Relaxed crystal structures

PrAsTe (Pnma), relaxed in HSE06:
{"group": "Pnma", "cell": {"a": 7.794, "b": 4.131, "c": 10.274}, "sites": [["Pr", "4c", 0.226, 0.25, 0.1587], ["As", "4c", 0.0906, 0.25, 0.4619], ["Te", "4c", 0.0912, 0.25, 0.8527]]}

TlAgTe (Pnma), relaxed in HSE06:
{"group": "Pnma", "cell": {"a": 8.782, "b": 4.907, "c": 7.996}, "sites": [["Tl", "4c", 0.0069, 0.25, 0.1822], ["Ag", "4c", 0.3344, 0.25, 0.916], ["Te", "4c", 0.1882, 0.25, 0.6011]]}
